Relaxed structures from a DFT study of an adatom of Au on free-standing monolayer MoS2 (2H) under 2% biaxial compression

They can include metastable forms and reference structures, such as a clean host or a free molecule. Learned potentials proposed many of the starting structures, and made any amorphous part.

A slab (AuMo36S72, charge +2, net moment 1 μB), relaxed in r2SCAN+rVV10:
109
Lattice="18.6531 0 0 -9.3265 16.154 0 0 0 19" pbc="T T F"
S 3.107 1.792 6.845
S 6.215 1.796 6.836
S 9.33 1.795 6.835
S 12.437 1.792 6.843
S 15.541 1.799 6.848
S -1.554 4.481 6.843
S 1.554 4.487 6.842
S 4.666 4.486 6.837
S 7.771 4.484 6.833
S 10.879 4.488 6.835
S 13.992 4.487 6.839
S -3.11 7.179 6.836
S 0.003 7.178 6.836
S 3.11 7.176 6.835
S 6.217 7.181 6.834
S 9.328 7.18 6.834
S 12.434 7.177 6.834
S -4.662 9.873 6.836
S -1.555 9.87 6.834
S 1.555 9.874 6.836
S 4.667 9.871 6.839
S 7.773 9.871 6.844
S 10.88 9.873 6.839
S -6.221 12.565 6.844
S -3.111 12.567 6.836
S 0.004 12.566 6.835
S 3.113 12.564 6.844
S 6.216 12.562 6.846
S 9.331 12.561 6.847
S -7.77 15.259 6.85
S -4.662 15.259 6.843
S -1.555 15.255 6.836
S 1.554 15.259 6.841
S 4.663 15.257 6.847
S 0.006 1.797 6.851
S 7.773 15.256 6.873
Mo 0.021 0.013 8.438
Mo 6.223 0.003 8.417
Mo 9.323 0.002 8.416
Mo 15.523 0.014 8.434
Mo -1.554 2.692 8.429
Mo 1.56 2.698 8.428
Mo 4.663 2.693 8.418
Mo 7.774 2.69 8.413
Mo 10.881 2.694 8.416
Mo 13.985 2.698 8.425
Mo -3.107 5.386 8.418
Mo -0.002 5.385 8.419
Mo 3.112 5.384 8.416
Mo 6.221 5.386 8.413
Mo 9.323 5.384 8.412
Mo 12.435 5.383 8.414
Mo -1.553 8.075 8.413
Mo 1.557 8.078 8.414
Mo 4.662 8.075 8.415
Mo 7.773 8.071 8.416
Mo 10.883 8.077 8.414
Mo 13.987 8.077 8.413
Mo -3.106 10.772 8.413
Mo -0.002 10.77 8.413
Mo 3.111 10.765 8.418
Mo 6.215 10.766 8.424
Mo 9.33 10.764 8.424
Mo 12.436 10.765 8.418
Mo 7.773 13.433 8.433
Mo -7.77 13.463 8.429
Mo -4.663 13.462 8.419
Mo -1.553 13.459 8.415
Mo 1.555 13.464 8.418
Mo 4.663 13.463 8.428
Mo -6.212 16.152 8.428
Mo 3.106 16.151 8.425
S 7.77 15.253 9.946
S 0.01 1.812 10.009
S 3.117 1.797 10.004
S 6.22 1.798 9.995
S 9.327 1.797 9.994
S 12.427 1.798 10
S 15.534 1.811 10.007
S -1.555 4.493 10.001
S 1.558 4.499 9.999
S 4.669 4.49 9.994
S 7.772 4.484 9.992
S 10.877 4.491 9.993
S 13.988 4.497 9.997
S -3.11 7.184 9.993
S 0.003 7.183 9.994
S 3.109 7.178 9.994
S 6.217 7.178 9.994
S 9.33 7.176 9.993
S 12.435 7.177 9.993
S -4.658 9.871 9.993
S -1.554 9.869 9.991
S 1.551 9.873 9.993
S 4.66 9.864 9.998
S 7.772 9.86 9.998
S 10.886 9.864 9.998
S 9.337 12.549 10.007
S -6.211 12.558 10
S -3.107 12.564 9.995
S 0.001 12.563 9.994
S 3.103 12.559 9.999
S 6.209 12.551 10.007
S -7.755 15.256 10.01
S -4.65 15.255 9.999
S -1.554 15.253 9.994
S 1.544 15.257 9.997
S 4.65 15.256 10.008
Au 7.751 15.246 12.167

A slab (AuMo36S72, charge +1), relaxed in r2SCAN+rVV10:
109
Lattice="18.6531 0 0 -9.3265 16.154 0 0 0 19" pbc="T T F"
S 7.773 4.487 6.849
S 0.005 1.802 6.854
S 3.111 1.796 6.855
S 6.219 1.796 6.85
S 9.327 1.796 6.85
S 12.435 1.796 6.856
S 15.54 1.802 6.854
S -1.554 4.487 6.855
S 1.557 4.489 6.853
S 4.665 4.487 6.85
S 10.88 4.487 6.85
S 13.988 4.489 6.853
S -3.109 7.179 6.851
S 0.001 7.179 6.851
S 3.11 7.179 6.85
S 6.219 7.179 6.851
S 9.326 7.179 6.851
S 12.435 7.179 6.851
S -4.663 9.872 6.851
S -1.554 9.872 6.85
S 1.556 9.872 6.851
S 4.663 9.869 6.854
S 7.773 9.87 6.856
S 10.882 9.869 6.853
S -6.217 12.564 6.855
S -3.108 12.565 6.851
S 0.001 12.565 6.851
S 3.11 12.564 6.855
S 6.214 12.557 6.854
S 9.332 12.557 6.854
S -7.763 15.256 6.854
S -4.66 15.257 6.853
S -1.554 15.257 6.85
S 1.552 15.257 6.853
S 4.655 15.256 6.854
S 7.773 15.257 6.869
Mo 0.024 0.013 8.435
Mo 3.116 -0.001 8.434
Mo 6.221 0.002 8.429
Mo 9.325 0.002 8.429
Mo 12.429 -0.001 8.434
Mo 15.521 0.014 8.434
Mo -1.554 2.693 8.434
Mo 1.558 2.698 8.434
Mo 4.666 2.694 8.43
Mo 7.773 2.693 8.428
Mo 10.879 2.694 8.43
Mo 13.987 2.698 8.434
Mo -3.11 5.386 8.43
Mo 0.002 5.386 8.43
Mo 3.112 5.386 8.429
Mo 6.219 5.384 8.428
Mo 9.326 5.384 8.428
Mo 12.433 5.386 8.429
Mo -4.663 8.077 8.428
Mo -1.554 8.077 8.428
Mo 1.556 8.077 8.428
Mo 4.664 8.074 8.429
Mo 7.773 8.074 8.43
Mo 10.881 8.074 8.429
Mo -6.217 10.768 8.43
Mo -3.108 10.769 8.428
Mo 0.001 10.769 8.428
Mo 3.109 10.768 8.43
Mo 6.214 10.764 8.434
Mo 9.331 10.764 8.434
Mo 7.773 13.435 8.434
Mo -7.771 13.461 8.434
Mo -4.661 13.462 8.43
Mo -1.554 13.462 8.428
Mo 1.553 13.462 8.43
Mo 4.663 13.461 8.434
S 7.773 15.256 9.929
S 0.008 1.808 10.011
S 3.116 1.799 10.009
S 6.221 1.796 10.006
S 9.324 1.796 10.006
S 12.429 1.799 10.009
S 15.537 1.807 10.011
S -1.554 4.493 10.009
S 1.559 4.495 10.008
S 4.666 4.489 10.006
S 7.773 4.487 10.005
S 10.879 4.489 10.007
S 13.987 4.495 10.008
S -3.108 7.182 10.006
S 0.001 7.182 10.006
S 3.11 7.179 10.006
S 6.218 7.176 10.007
S 9.327 7.176 10.007
S 12.436 7.179 10.006
S -4.661 9.871 10.006
S -1.554 9.872 10.005
S 1.553 9.871 10.006
S 4.659 9.864 10.009
S 7.773 9.864 10.01
S 10.887 9.864 10.008
S -6.212 12.562 10.009
S -3.106 12.563 10.006
S -0.001 12.563 10.006
S 3.105 12.562 10.009
S 6.211 12.552 10.011
S 9.334 12.552 10.011
S -7.757 15.257 10.011
S -4.653 15.256 10.008
S -1.554 15.257 10.006
S 1.546 15.256 10.008
S 4.649 15.257 10.011
Au 7.772 15.251 12.151

A slab (AuMo36S72, charge +1), relaxed in r2SCAN+rVV10:
109
Lattice="18.6531 0 0 -9.3265 16.154 0 0 0 19" pbc="T T F"
S 0 1.807 7.036
S 3.113 1.797 7.035
S 6.219 1.796 7.029
S 9.327 1.797 7.025
S 12.435 1.796 7.029
S 15.54 1.797 7.035
S -1.557 4.488 7.033
S 1.558 4.488 7.034
S 4.665 4.487 7.03
S 7.773 4.487 7.025
S 10.881 4.487 7.025
S 13.988 4.487 7.029
S -3.11 7.179 7.025
S 0 7.177 7.027
S 3.111 7.179 7.026
S 6.22 7.178 7.025
S 9.327 7.178 7.025
S 12.434 7.178 7.025
S -4.664 9.87 7.025
S -1.555 9.871 7.023
S 1.555 9.871 7.023
S 4.664 9.87 7.025
S 7.773 9.87 7.029
S 10.88 9.87 7.028
S -6.218 12.561 7.032
S -3.11 12.565 7.025
S 0 12.564 7.023
S 3.111 12.565 7.026
S 6.219 12.561 7.032
S 9.327 12.559 7.034
S -7.761 15.25 7.036
S -4.661 15.259 7.032
S -1.554 15.258 7.025
S 1.554 15.258 7.025
S 4.662 15.258 7.032
S 7.762 15.25 7.035
Mo 0 -0.001 8.586
Mo 3.12 0.003 8.617
Mo 6.223 0 8.606
Mo 9.327 0.001 8.602
Mo 12.431 0 8.606
Mo 15.534 0.003 8.617
Mo 1.563 2.7 8.618
Mo 4.668 2.695 8.611
Mo 7.774 2.694 8.604
Mo 10.879 2.694 8.604
Mo 13.985 2.695 8.61
Mo 17.09 2.7 8.617
Mo -3.112 5.388 8.607
Mo 0 5.386 8.609
Mo 3.112 5.388 8.607
Mo 6.22 5.385 8.604
Mo 9.327 5.384 8.603
Mo 12.433 5.385 8.604
Mo -4.664 8.076 8.602
Mo -1.555 8.077 8.602
Mo 1.555 8.077 8.602
Mo 4.665 8.076 8.603
Mo 7.773 8.074 8.604
Mo 10.881 8.074 8.604
Mo -6.216 10.764 8.606
Mo -3.109 10.768 8.601
Mo 0 10.769 8.6
Mo 3.109 10.768 8.602
Mo 6.216 10.764 8.606
Mo 9.327 10.763 8.61
Mo 10.884 13.449 8.616
Mo -4.662 13.46 8.607
Mo -1.553 13.462 8.601
Mo 1.554 13.462 8.601
Mo 4.662 13.46 8.607
Mo 7.77 13.451 8.616
S 0 1.811 10.177
S 3.12 1.8 10.187
S 6.226 1.795 10.184
S 9.327 1.795 10.181
S 12.427 1.795 10.184
S 15.533 1.8 10.187
S -1.56 4.503 10.188
S 1.561 4.503 10.188
S 4.669 4.493 10.185
S 7.775 4.488 10.182
S 10.879 4.488 10.181
S 13.985 4.493 10.184
S -3.11 7.184 10.181
S 0 7.185 10.182
S 3.111 7.185 10.181
S 6.219 7.179 10.181
S 9.327 7.177 10.181
S 12.435 7.179 10.181
S -4.659 9.868 10.18
S -1.553 9.872 10.178
S 1.554 9.872 10.178
S 4.66 9.868 10.181
S 7.769 9.864 10.184
S 10.884 9.864 10.184
S -6.207 12.551 10.186
S -3.104 12.561 10.18
S 0 12.563 10.178
S 3.105 12.561 10.181
S 6.208 12.551 10.187
S 9.327 12.551 10.186
S -7.757 15.247 10.176
S 7.758 15.248 10.177
S -4.646 15.253 10.187
S -1.549 15.255 10.18
S 1.55 15.255 10.18
S 4.647 15.253 10.187
Au 0.025 0.008 11.977

A slab (AuMo36S72, net moment 1 μB), relaxed in r2SCAN+rVV10:
109
Lattice="18.6531 0 0 -9.3265 16.154 0 0 0 19" pbc="T T F"
S -0.001 1.798 6.787
S 3.11 1.798 6.786
S 6.219 1.796 6.789
S 9.327 1.795 6.789
S 12.436 1.795 6.79
S 15.544 1.796 6.79
S -1.554 4.488 6.79
S 1.555 4.487 6.792
S 4.664 4.489 6.79
S 7.773 4.488 6.79
S 10.881 4.487 6.79
S 13.99 4.487 6.79
S -3.108 7.179 6.79
S 0.001 7.179 6.791
S 3.109 7.179 6.792
S 6.218 7.18 6.791
S 9.327 7.179 6.79
S 12.436 7.179 6.789
S -4.662 9.871 6.789
S -1.554 9.872 6.79
S 1.555 9.872 6.791
S 4.664 9.872 6.791
S 7.772 9.871 6.79
S 10.881 9.87 6.789
S -6.216 12.562 6.785
S -3.109 12.564 6.789
S 0.001 12.564 6.79
S 3.11 12.564 6.791
S 6.218 12.564 6.791
S 9.325 12.562 6.786
S -7.772 15.257 6.782
S -4.66 15.256 6.785
S -1.553 15.256 6.788
S 1.555 15.256 6.789
S 4.663 15.256 6.79
S 7.769 15.257 6.787
Mo 3.113 0.002 8.36
Mo 6.22 0 8.364
Mo 9.327 0 8.366
Mo 12.435 0 8.367
Mo 15.543 0 8.366
Mo 18.65 0.002 8.361
Mo -1.555 2.694 8.367
Mo 1.555 2.691 8.367
Mo 4.665 2.693 8.366
Mo 7.773 2.693 8.366
Mo 10.881 2.692 8.367
Mo 13.99 2.693 8.367
Mo -3.109 5.385 8.367
Mo 0 5.384 8.368
Mo 3.109 5.384 8.368
Mo 6.218 5.385 8.367
Mo 9.327 5.385 8.367
Mo 12.436 5.385 8.367
Mo -4.663 8.077 8.366
Mo -1.554 8.077 8.367
Mo 1.555 8.077 8.368
Mo 4.664 8.077 8.368
Mo 7.772 8.077 8.367
Mo 10.881 8.076 8.366
Mo -6.217 10.767 8.365
Mo -3.109 10.769 8.366
Mo 0 10.769 8.367
Mo 3.109 10.769 8.368
Mo 6.218 10.769 8.368
Mo 9.327 10.768 8.366
Mo -7.771 13.458 8.36
Mo -4.664 13.462 8.365
Mo -1.554 13.462 8.366
Mo 1.555 13.462 8.367
Mo 4.664 13.462 8.367
Mo 7.774 13.462 8.367
S -0.001 1.796 9.945
S 3.112 1.795 9.944
S 6.219 1.795 9.943
S 9.327 1.795 9.943
S 12.435 1.795 9.944
S 15.544 1.795 9.944
S -1.555 4.488 9.945
S 1.555 4.486 9.945
S 4.664 4.487 9.944
S 7.773 4.487 9.944
S 10.881 4.487 9.944
S 13.99 4.487 9.944
S -3.109 7.18 9.944
S 0 7.179 9.945
S 3.109 7.179 9.945
S 6.218 7.179 9.945
S 9.327 7.179 9.944
S 12.436 7.179 9.944
S -4.663 9.872 9.943
S -1.555 9.872 9.944
S 1.555 9.872 9.945
S 4.664 9.872 9.945
S 7.773 9.871 9.944
S 10.882 9.871 9.943
S -6.217 12.562 9.943
S -3.11 12.565 9.942
S 0 12.565 9.943
S 3.109 12.565 9.944
S 6.219 12.565 9.944
S 9.328 12.562 9.944
S -7.77 15.256 9.912
S -4.661 15.258 9.943
S -1.554 15.257 9.943
S 1.554 15.257 9.943
S 4.663 15.257 9.944
S 7.771 15.257 9.945
Au -7.698 15.226 12.218

A slab (AuMo36S72, net moment 1 μB), relaxed in r2SCAN+rVV10:
109
Lattice="18.6531 0 0 -9.3265 16.154 0 0 0 19" pbc="T T F"
S 0 1.81 6.79
S 3.109 1.811 6.789
S 6.218 1.81 6.789
S 9.326 1.81 6.789
S 12.435 1.81 6.789
S 15.544 1.811 6.789
S -1.555 4.503 6.79
S 1.554 4.502 6.79
S 4.663 4.503 6.79
S 7.772 4.502 6.789
S 10.881 4.502 6.789
S 13.99 4.503 6.789
S -3.109 7.195 6.79
S 0 7.195 6.791
S 3.108 7.195 6.79
S 6.217 7.194 6.789
S 9.326 7.193 6.789
S 12.436 7.194 6.789
S -4.664 9.887 6.79
S -1.555 9.887 6.79
S 1.554 9.887 6.79
S 4.663 9.887 6.79
S 7.77 9.884 6.786
S 10.882 9.884 6.786
S -6.215 12.579 6.786
S -3.108 12.579 6.789
S 0 12.579 6.789
S 3.107 12.579 6.789
S 6.214 12.579 6.786
S 9.326 12.579 6.781
S -7.771 15.274 6.786
S -4.663 15.272 6.789
S -1.554 15.272 6.789
S 1.554 15.272 6.789
S 4.662 15.272 6.788
S 7.77 15.274 6.785
Mo 0 0.014 8.366
Mo 3.11 0.016 8.365
Mo 6.218 0.015 8.366
Mo 9.326 0.015 8.366
Mo 12.434 0.015 8.365
Mo 15.543 0.017 8.364
Mo -1.555 2.707 8.367
Mo 1.554 2.707 8.367
Mo 4.663 2.708 8.366
Mo 7.772 2.707 8.366
Mo 10.881 2.707 8.366
Mo 13.989 2.708 8.366
Mo -3.109 5.4 8.367
Mo 0 5.4 8.367
Mo 3.109 5.4 8.367
Mo 6.217 5.399 8.366
Mo 9.326 5.399 8.366
Mo 12.435 5.399 8.366
Mo -4.664 8.092 8.367
Mo -1.555 8.092 8.367
Mo 1.554 8.092 8.367
Mo 4.663 8.092 8.367
Mo 7.771 8.09 8.365
Mo 10.881 8.09 8.365
Mo -6.219 10.785 8.366
Mo -3.109 10.785 8.367
Mo 0 10.784 8.367
Mo 3.109 10.785 8.367
Mo 6.219 10.785 8.366
Mo 9.326 10.78 8.36
Mo -7.769 13.479 8.36
Mo -4.662 13.477 8.365
Mo -1.554 13.477 8.366
Mo 1.554 13.477 8.366
Mo 4.661 13.477 8.365
Mo 7.768 13.479 8.359
S 0 1.809 9.943
S 3.109 1.81 9.943
S 6.218 1.81 9.943
S 9.326 1.81 9.943
S 12.435 1.81 9.943
S 15.543 1.81 9.943
S -1.555 4.502 9.944
S 1.554 4.502 9.944
S 4.663 4.502 9.943
S 7.772 4.502 9.943
S 10.88 4.502 9.943
S 13.989 4.502 9.943
S -3.109 7.195 9.944
S 0 7.195 9.944
S 3.109 7.195 9.944
S 6.217 7.194 9.943
S 9.326 7.194 9.943
S 12.435 7.194 9.943
S -4.665 9.888 9.943
S -1.555 9.887 9.944
S 1.555 9.887 9.944
S 4.664 9.888 9.943
S 7.772 9.885 9.944
S 10.88 9.885 9.944
S -6.216 12.581 9.944
S -3.109 12.58 9.943
S 0 12.58 9.943
S 3.108 12.58 9.943
S 6.216 12.581 9.944
S 9.326 12.58 9.911
S -7.77 15.273 9.944
S -4.663 15.272 9.942
S -1.555 15.272 9.943
S 1.554 15.272 9.943
S 4.662 15.272 9.942
S 7.77 15.273 9.943
Au 9.321 12.617 12.219

A slab (AuMo36S72, charge +1), relaxed in HSE06:
109
Lattice="18.5239 0 0 -9.262 16.0422 0 0 0 19" pbc="T T F"
S 0.003 1.785 6.839
S 3.087 1.782 6.834
S 6.174 1.783 6.825
S 9.262 1.783 6.825
S 12.35 1.782 6.833
S 15.434 1.785 6.839
S -1.543 4.453 6.833
S 1.545 4.456 6.83
S 4.632 4.455 6.825
S 7.718 4.456 6.823
S 10.805 4.455 6.825
S 13.892 4.456 6.83
S -3.088 7.128 6.826
S 0.001 7.128 6.826
S 3.088 7.129 6.825
S 6.176 7.129 6.825
S 9.261 7.13 6.825
S 12.349 7.129 6.825
S -4.632 9.804 6.826
S -1.544 9.803 6.824
S 1.545 9.804 6.826
S 4.632 9.802 6.83
S 7.719 9.804 6.833
S 10.805 9.802 6.83
S -6.177 12.479 6.833
S -3.088 12.478 6.826
S 0.001 12.478 6.826
S 3.09 12.479 6.833
S 6.174 12.473 6.838
S 9.263 12.473 6.839
S -7.714 15.152 6.839
S -4.63 15.152 6.83
S -1.544 15.152 6.825
S 1.543 15.152 6.83
S 4.627 15.152 6.839
S 7.718 15.151 6.863
Mo 0.021 0.012 8.416
Mo 3.094 0 8.406
Mo 6.177 0.001 8.396
Mo 9.26 0.002 8.396
Mo 12.343 0 8.405
Mo 15.415 0.012 8.416
Mo -1.544 2.675 8.409
Mo 1.547 2.679 8.406
Mo 4.633 2.675 8.397
Mo 7.718 2.675 8.394
Mo 10.803 2.675 8.397
Mo 13.89 2.679 8.406
Mo -3.088 5.348 8.399
Mo 0.001 5.348 8.399
Mo 3.09 5.348 8.396
Mo 6.176 5.347 8.394
Mo 9.261 5.347 8.394
Mo 12.347 5.348 8.396
Mo -4.631 8.021 8.394
Mo -1.543 8.021 8.394
Mo 1.544 8.021 8.394
Mo 4.631 8.018 8.396
Mo 7.719 8.018 8.397
Mo 10.806 8.018 8.396
Mo -6.174 10.693 8.398
Mo -3.087 10.695 8.394
Mo 0 10.695 8.394
Mo 3.087 10.693 8.398
Mo 6.171 10.689 8.405
Mo 9.266 10.689 8.406
Mo 7.718 13.344 8.416
Mo -7.717 13.368 8.408
Mo -4.629 13.369 8.398
Mo -1.543 13.369 8.394
Mo 1.542 13.369 8.398
Mo 4.63 13.368 8.408
S 7.718 15.15 9.923
S 0.009 1.799 9.978
S 3.096 1.787 9.971
S 6.178 1.784 9.965
S 9.259 1.784 9.965
S 12.34 1.787 9.971
S 15.428 1.799 9.977
S -1.544 4.465 9.971
S 1.549 4.466 9.969
S 4.634 4.458 9.965
S 7.719 4.456 9.963
S 10.803 4.458 9.965
S 13.888 4.466 9.969
S -3.087 7.133 9.964
S 0 7.133 9.964
S 3.087 7.13 9.964
S 6.175 7.126 9.965
S 9.262 7.126 9.965
S 12.35 7.13 9.964
S -4.628 9.802 9.964
S -1.543 9.803 9.962
S 1.541 9.802 9.964
S 4.625 9.794 9.968
S 7.718 9.793 9.971
S 10.812 9.794 9.969
S -6.167 12.473 9.97
S -3.084 12.476 9.964
S -0.003 12.476 9.964
S 3.08 12.473 9.97
S 6.164 12.461 9.977
S 9.272 12.461 9.977
S -4.62 15.15 9.969
S 1.533 15.15 9.968
S 4.611 15.15 9.977
S -7.699 15.15 9.978
S -1.543 15.151 9.964
Au 7.713 15.145 12.177

A slab (AuMo36S72, charge +1), relaxed in HSE06:
109
Lattice="18.5239 0 0 -9.262 16.0422 0 0 0 19" pbc="T T F"
S 3.092 1.768 6.838
S 6.176 1.767 6.83
S 9.262 1.767 6.825
S 12.349 1.768 6.83
S 15.433 1.768 6.839
S -1.546 4.442 6.839
S 1.547 4.443 6.839
S 4.631 4.439 6.833
S 7.719 4.441 6.825
S 10.806 4.441 6.825
S 13.894 4.44 6.834
S -3.088 7.113 6.83
S 0 7.11 6.833
S 3.089 7.114 6.83
S 6.176 7.113 6.825
S 9.263 7.113 6.823
S 12.349 7.113 6.825
S -4.631 9.787 6.825
S -1.544 9.786 6.826
S 1.544 9.786 6.825
S 4.632 9.787 6.824
S 7.72 9.787 6.824
S 10.805 9.787 6.825
S -6.175 12.46 6.829
S -3.088 12.461 6.825
S 0 12.461 6.824
S 3.089 12.461 6.825
S 6.175 12.46 6.829
S 9.263 12.461 6.833
S -7.717 15.13 6.838
S -4.633 15.136 6.832
S -1.544 15.136 6.825
S 1.545 15.136 6.825
S 4.634 15.136 6.833
S 7.718 15.131 6.838
S 0 1.766 6.863
Mo 1.566 2.67 8.416
Mo 4.638 2.657 8.405
Mo 7.721 2.659 8.395
Mo 10.804 2.659 8.396
Mo 13.887 2.657 8.406
Mo 16.959 2.67 8.417
Mo 0 5.332 8.409
Mo 3.091 5.337 8.405
Mo 6.177 5.332 8.397
Mo 9.262 5.332 8.393
Mo 12.347 5.332 8.397
Mo 15.434 5.337 8.406
Mo -1.545 8.006 8.399
Mo 1.545 8.006 8.398
Mo 4.634 8.006 8.395
Mo 7.72 8.004 8.393
Mo 10.805 8.004 8.393
Mo 13.891 8.006 8.396
Mo -3.087 10.678 8.394
Mo 0 10.678 8.393
Mo 3.088 10.678 8.394
Mo 6.175 10.676 8.395
Mo 9.262 10.676 8.397
Mo 12.349 10.676 8.395
Mo 7.715 13.346 8.404
Mo 10.81 13.346 8.405
Mo -4.63 13.35 8.398
Mo -1.543 13.352 8.393
Mo 1.544 13.352 8.393
Mo 4.631 13.35 8.398
Mo -6.173 16.025 8.408
Mo -3.085 16.026 8.398
Mo 0 16.027 8.394
Mo 3.086 16.026 8.398
Mo 6.174 16.025 8.408
Mo 9.262 16 8.415
S 0.001 1.765 9.923
S 3.107 1.765 9.977
S 6.186 1.765 9.968
S 9.262 1.766 9.964
S 12.338 1.765 9.969
S 15.417 1.765 9.978
S 4.64 4.445 9.971
S 7.722 4.441 9.964
S 10.803 4.441 9.965
S 13.884 4.445 9.972
S -1.552 4.457 9.978
S 1.553 4.457 9.977
S -3.092 7.124 9.969
S 0 7.122 9.971
S 3.093 7.124 9.968
S 6.178 7.116 9.964
S 9.262 7.114 9.962
S 12.346 7.116 9.965
S -4.631 9.788 9.964
S -1.543 9.791 9.964
S 1.544 9.791 9.964
S 4.631 9.787 9.964
S 7.718 9.784 9.964
S 10.806 9.784 9.964
S -6.167 12.452 9.968
S -3.084 12.459 9.964
S 0 12.461 9.962
S 3.085 12.459 9.964
S 6.169 12.452 9.968
S 9.262 12.451 9.97
S -7.708 15.118 9.976
S -4.623 15.13 9.97
S -1.54 15.133 9.964
S 1.541 15.133 9.964
S 4.624 15.13 9.97
S 7.708 15.118 9.976
Au 0.006 1.759 12.177

A slab (AuMo36S72, net moment 1 μB), relaxed in HSE06:
109
Lattice="18.5239 0 0 -9.262 16.0422 0 0 0 19" pbc="T T F"
S 0.001 1.78 6.746
S 3.089 1.78 6.746
S 6.176 1.781 6.743
S 9.263 1.781 6.741
S 12.35 1.782 6.74
S 15.438 1.782 6.743
S -1.542 4.455 6.742
S 1.545 4.453 6.744
S 4.632 4.455 6.742
S 7.719 4.455 6.741
S 10.807 4.455 6.74
S 13.894 4.455 6.74
S -3.086 7.129 6.741
S 0.001 7.129 6.742
S 3.088 7.129 6.742
S 6.176 7.129 6.741
S 9.263 7.129 6.741
S 12.35 7.129 6.741
S -4.63 9.803 6.742
S -1.543 9.803 6.742
S 1.545 9.803 6.742
S 4.633 9.803 6.742
S 7.72 9.803 6.742
S 10.807 9.803 6.743
S -6.175 12.477 6.747
S -3.089 12.478 6.745
S 0 12.477 6.742
S 3.089 12.477 6.742
S 6.178 12.478 6.744
S 9.265 12.477 6.746
S 1.545 15.15 6.741
S -7.717 15.15 6.749
S -4.632 15.151 6.747
S -1.543 15.15 6.742
S 4.633 15.15 6.742
S 7.721 15.151 6.747
Mo -0.001 0 8.318
Mo 3.09 0 8.318
Mo 6.178 0 8.312
Mo 9.263 -0.001 8.31
Mo 12.35 -0.001 8.31
Mo 15.436 0 8.312
Mo -1.544 2.674 8.312
Mo 1.545 2.672 8.315
Mo 4.634 2.674 8.312
Mo 7.72 2.673 8.31
Mo 10.807 2.673 8.309
Mo 13.893 2.673 8.31
Mo -3.087 5.347 8.31
Mo 0.001 5.347 8.311
Mo 3.089 5.347 8.311
Mo 6.176 5.347 8.31
Mo 9.263 5.347 8.309
Mo 12.35 5.347 8.309
Mo -4.63 8.02 8.31
Mo -1.543 8.02 8.31
Mo 1.545 8.02 8.31
Mo 4.632 8.02 8.31
Mo 7.719 8.02 8.31
Mo 10.807 8.02 8.31
Mo -6.173 10.692 8.312
Mo -3.087 10.694 8.312
Mo 0.001 10.694 8.31
Mo 3.088 10.694 8.31
Mo 6.176 10.694 8.311
Mo 9.263 10.692 8.312
Mo -7.717 13.366 8.318
Mo -4.631 13.368 8.316
Mo -1.543 13.368 8.312
Mo 1.545 13.368 8.31
Mo 4.632 13.368 8.311
Mo 7.72 13.368 8.315
S -0.002 1.787 9.885
S 3.092 1.787 9.885
S 6.178 1.783 9.88
S 9.264 1.782 9.878
S 12.35 1.782 9.878
S 15.435 1.783 9.88
S -1.544 4.457 9.88
S 1.545 4.457 9.881
S 4.633 4.457 9.88
S 7.72 4.456 9.878
S 10.807 4.455 9.877
S 13.893 4.456 9.878
S -3.086 7.129 9.878
S 0.001 7.13 9.879
S 3.089 7.13 9.879
S 6.176 7.129 9.878
S 9.263 7.128 9.878
S 12.35 7.128 9.878
S -4.629 9.801 9.88
S -1.542 9.802 9.879
S 1.545 9.803 9.879
S 4.632 9.802 9.879
S 7.718 9.801 9.88
S 10.807 9.8 9.88
S -6.171 12.471 9.886
S -3.085 12.476 9.881
S 0.002 12.476 9.879
S 3.088 12.476 9.879
S 6.174 12.476 9.881
S 9.26 12.471 9.886
S -7.718 15.151 9.875
S -4.624 15.151 9.886
S -1.54 15.151 9.88
S 1.545 15.15 9.878
S 4.63 15.15 9.88
S 7.713 15.151 9.886
Au -7.739 15.18 12.26
